Relaxed crystal structures

BaBe(PO4)F (Cc), relaxed in r2SCAN+rVV10:
{"group": "Cc", "cell": {"a": 6.853, "b": 6.84, "c": 9.025, "beta": 111.96}, "sites": [["Ba", "4a", 0, 0.1255, 0], ["Be", "4a", 0.0958, 0.383, 0.6641], ["P", "4a", 0.4331, 0.1361, 0.8351], ["O", "4a", 0.0125, 0.4342, 0.8046], ["O", "4a", 0.0901, 0.2051, 0.3411], ["O", "4a", 0.2179, 0.1755, 0.7007], ["O", "4a", 0.3995, 0.1257, 0.995], ["F", "4a", 0.2498, 0.4536, 0.1529]]}

BaBe(AsO4)F (Cc), relaxed in r2SCAN+rVV10:
{"group": "Cc", "cell": {"a": 6.975, "b": 6.963, "c": 9.25, "beta": 111.15}, "sites": [["Ba", "4a", 0, 0.1257, 0], ["Be", "4a", 0.0949, 0.3757, 0.6606], ["As", "4a", 0.4372, 0.1347, 0.833], ["O", "4a", 0.0294, 0.4167, 0.8081], ["O", "4a", 0.1039, 0.192, 0.3366], ["O", "4a", 0.2113, 0.1701, 0.6848], ["O", "4a", 0.3937, 0.1303, 1.0019], ["F", "4a", 0.2408, 0.4621, 0.1442]]}

SrBe(AsO4)F (Cc), relaxed in r2SCAN+rVV10:
{"group": "Cc", "cell": {"a": 6.684, "b": 6.826, "c": 9.093, "beta": 110.1}, "sites": [["Sr", "4a", 0, 0.1397, 0], ["Be", "4a", 0.0824, 0.3628, 0.6421], ["As", "4a", 0.4269, 0.1236, 0.8167], ["O", "4a", 0.0223, 0.3987, 0.7965], ["O", "4a", 0.1038, 0.2036, 0.3181], ["O", "4a", 0.2016, 0.1547, 0.6597], ["O", "4a", 0.372, 0.1303, 0.9851], ["F", "4a", 0.2341, 0.4738, 0.1185]]}

RaBe(PO4)F (Cc), relaxed in r2SCAN+rVV10:
{"group": "Cc", "cell": {"a": 6.975, "b": 6.97, "c": 9.128, "beta": 112.23}, "sites": [["Ra", "4a", 0, 0.1259, 0], ["Be", "4a", 0.0941, 0.3868, 0.6654], ["P", "4a", 0.4304, 0.1392, 0.8354], ["O", "4a", 0.0026, 0.4414, 0.7988], ["O", "4a", 0.0856, 0.206, 0.341], ["O", "4a", 0.2149, 0.1828, 0.7074], ["O", "4a", 0.4042, 0.1245, 0.9957], ["F", "4a", 0.2473, 0.4542, 0.1556]]}

SrBe(PO4)F (Cc), relaxed in r2SCAN+rVV10:
{"group": "Cc", "cell": {"a": 6.595, "b": 6.65, "c": 8.833, "beta": 111.23}, "sites": [["Sr", "4a", 0, 0.1264, 0], ["Be", "4a", 0.0927, 0.3731, 0.6589], ["P", "4a", 0.4315, 0.1271, 0.8314], ["O", "4a", 0.0197, 0.418, 0.8101], ["O", "4a", 0.0947, 0.2099, 0.3373], ["O", "4a", 0.2159, 0.1598, 0.6873], ["O", "4a", 0.3849, 0.1261, 0.9907], ["F", "4a", 0.2517, 0.4597, 0.1441]]}

RaBe(AsO4)F (Cc), relaxed in r2SCAN+rVV10:
{"group": "Cc", "cell": {"a": 7.112, "b": 7.095, "c": 9.341, "beta": 111.65}, "sites": [["Ra", "4a", 0, 0.1255, 0], ["Be", "4a", 0.0954, 0.38, 0.6638], ["As", "4a", 0.4364, 0.1377, 0.8349], ["O", "4a", 0.0229, 0.424, 0.8055], ["O", "4a", 0.1008, 0.1929, 0.3386], ["O", "4a", 0.2095, 0.1767, 0.6924], ["O", "4a", 0.3995, 0.1286, 0.0041], ["F", "4a", 0.2408, 0.4618, 0.1501]]}

SrBe(PO4)F (P21/c), relaxed in r2SCAN+rVV10:
{"group": "P2_1/c", "cell": {"a": 4.954, "b": 7.851, "c": 9.817, "beta": 91.86}, "sites": [["Sr", "4e", 0.9928, 0.113, 0.3246], ["P", "4e", 0.4772, 0.2659, 0.0838], ["Be", "4e", 0.5403, 0.4104, 0.3416], ["O", "4e", 0.2532, 0.389, 0.0442], ["O", "4e", 0.6477, 0.2828, 0.461], ["O", "4e", 0.671, 0.3423, 0.1964], ["O", "4e", 0.3556, 0.1026, 0.1452], ["F", "4e", 0.2256, 0.4008, 0.3312]]}
